Relaxed surfaces of BiO2La2 (I4/mmm)

Miller indices refer to the conventional cell with roughly a = 4.1 Å, c = 14.1 Å. A slab's termination, or an adsorbate's site, needn't be the most stable one. Unless it was free, the lattice is the bulk crystal's, which may come from another functional.

A (103) slab (5 Bi, 10 La and 10 O atoms), relaxed in r2SCAN:
25
Lattice="4.0776 0 0 -2.0388 9.3869 0 0 0 29.5591" pbc="T T F"
O 2.039 2.564 7.824
La 0 3.503 8.502
La 2.039 0.403 8.701
Bi 2.039 6.465 8.84
O 0 1.31 9.365
O 2.039 0.126 10.974
Bi 2.039 4.212 11.479
La 0 7.233 11.748
La 0 1.036 11.81
O 2.039 8.185 12.539
O 0 6.797 14.059
La 0 4.498 14.698
Bi 2.039 1.416 14.78
La 2.039 7.721 14.861
O 2.039 5.422 15.5
O 0 4.035 17.02
La 0 1.796 17.749
La 2.039 4.986 17.811
Bi 0 8.007 18.08
O 2.039 2.706 18.585
O 0 1.523 20.195
Bi 0 5.754 20.719
La 2.039 2.429 20.858
La 2.039 8.716 21.057
O 2.039 0.268 21.735

A (101) slab (8 Bi, 16 La and 16 O atoms), relaxed in r2SCAN:
40
Lattice="7.6822 0 0 2.1643 7.8627 0 0 0 31.3202" pbc="T T F"
Bi 7.525 0.016 8.51
O 3.894 1.074 8.808
O 5.077 4.924 8.752
La 6.514 6.702 9.031
La 5.485 2.696 9.099
La 2.265 1.48 10.417
La 3.399 5.422 10.388
O 3.927 3.152 10.739
O 5.039 7.071 10.766
Bi 6.675 0.238 11.494
Bi 7.787 4.225 11.486
O 2.835 1.333 12.728
O 3.91 5.269 12.722
La 4.489 3.004 13.07
La 5.577 6.914 13.082
La 1.125 1.811 14.32
La 2.202 5.731 14.323
O 2.778 3.465 14.679
O 3.856 7.397 14.674
Bi 5.551 0.6 15.58
Bi 6.567 4.522 15.74
O 1.657 1.658 16.641
O 2.744 5.589 16.646
La 3.311 3.311 17
La 4.398 7.254 16.997
La 8.706 6.072 18.238
La 7.629 2.119 18.25
O 1.601 3.79 18.592
O 2.69 7.716 18.598
Bi 4.331 0.898 19.834
Bi 5.443 4.885 19.826
O 8.191 1.971 20.581
O 9.243 5.915 20.554
La 2.171 3.643 20.903
La 3.201 7.564 20.932
La 6.633 2.427 22.221
La 7.768 6.284 22.289
O 8.224 4.049 22.512
O 7.041 0.199 22.568
Bi 4.593 5.106 22.81

A (102) slab (12 Bi, 24 La and 24 O atoms), relaxed in r2SCAN with the first 26 atoms held:
60
Lattice="8.1552 0 0 0 16.4109 0 0 0 26.2554" pbc="T T F"
O 0 2.076 11.358
O 4.078 2.076 11.358
O 0 10.282 11.358
O 4.078 10.282 11.358
Bi 0 14.385 11.358
Bi 4.078 14.385 11.358
La 2.039 11.336 11.962
La 6.116 11.336 11.962
La 0 8.215 12.524
La 4.078 8.215 12.524
O 2.039 1.063 13.128
O 6.116 1.063 13.128
Bi 2.039 5.166 13.128
Bi 6.116 5.166 13.128
O 2.039 9.269 13.128
O 6.116 9.269 13.128
La 0 2.117 13.731
La 4.078 2.117 13.731
La 2.039 15.407 14.293
La 6.116 15.407 14.293
O 0 0.05 14.897
O 4.078 0.05 14.897
O 0 8.256 14.897
O 4.078 8.256 14.897
Bi 0 12.358 14.897
Bi 4.078 12.358 14.897
O 4.078 12.207 7.825
O 0 12.08 7.853
La 2.015 13.107 8.392
La 6.14 13.107 8.392
Bi 0 15.824 8.594
La 0 10.059 9.06
La 4.078 10.105 9.06
Bi 2.054 7.119 9.649
Bi 6.101 7.119 9.649
O 2.041 11.142 9.566
O 6.114 11.142 9.566
O 2.054 3.174 9.658
O 6.101 3.174 9.658
La 0 4.12 10.119
La 4.078 4.156 10.172
La 2.035 1.098 10.742
La 6.12 1.098 10.742
La 2.035 9.234 15.514
La 6.12 9.234 15.514
La 0 6.212 16.136
La 4.078 6.176 16.083
Bi 2.054 3.213 16.607
Bi 6.101 3.213 16.607
O 2.054 7.158 16.597
O 6.101 7.158 16.597
O 2.041 15.601 16.69
O 6.114 15.601 16.69
La 4.078 0.227 17.195
La 0 0.273 17.195
Bi 0 10.919 17.661
La 2.015 13.636 17.864
La 6.14 13.636 17.864
O 4.078 14.537 18.431
O 0 14.663 18.402

A (105) slab (12 Bi, 24 La and 24 O atoms), relaxed in r2SCAN:
60
Lattice="8.1552 0 0 -2.0388 12.4346 0 0 0 29.65" pbc="T T F"
Bi -0.004 0.187 8.176
O 2.014 5.277 8.262
O 6.136 5.278 8.255
La 1.932 2.983 8.652
La 6.219 2.978 8.652
La 4.079 5.956 9.115
La -0.008 6.08 9.141
O 4.077 3.573 9.419
O -0.004 3.798 9.625
Bi 6.083 8.699 10.325
Bi 2.082 8.602 10.38
O 2.043 2.112 10.823
O 6.108 2.107 10.823
La -0.099 12.138 10.97
La 4.173 12.129 10.979
O 4.076 0.36 11.808
La -0.005 2.797 11.818
La 4.078 2.77 11.769
O -0.001 0.433 12.057
Bi 2.071 6.044 12.171
Bi 6.086 6.048 12.156
O -0.017 11.194 13.131
O 4.094 11.198 13.146
La -0.011 8.813 13.258
La 4.089 8.811 13.286
La 2.035 11.874 14.078
La 6.12 11.878 14.203
O 2.034 9.53 14.278
O 6.121 9.53 14.316
Bi 2.079 2.431 14.806
Bi 6.076 2.381 14.844
O -0.005 7.717 15.334
La -0.004 5.369 15.447
O 4.082 7.717 15.372
La 4.081 5.373 15.572
La 2.027 8.436 16.364
La 6.128 8.434 16.392
O 2.022 6.048 16.504
O 6.134 6.052 16.519
Bi 0.03 11.199 17.494
Bi 4.046 11.203 17.479
O 0.001 4.379 17.593
La 0.005 2.015 17.832
O 4.079 4.452 17.842
La 4.077 2.042 17.881
La 1.943 5.118 18.671
La 6.215 5.109 18.68
O 2.047 2.706 18.827
O 6.112 2.701 18.827
Bi 0.033 8.548 19.325
Bi 4.035 8.645 19.27
O 0.004 1.015 20.025
O 4.079 1.24 20.231
La 6.124 11.167 20.509
La 2.037 11.291 20.535
La 1.936 1.834 20.998
La 6.224 1.829 20.998
O -0.019 11.969 21.395
O 4.102 11.97 21.388
Bi 0.004 4.625 21.474
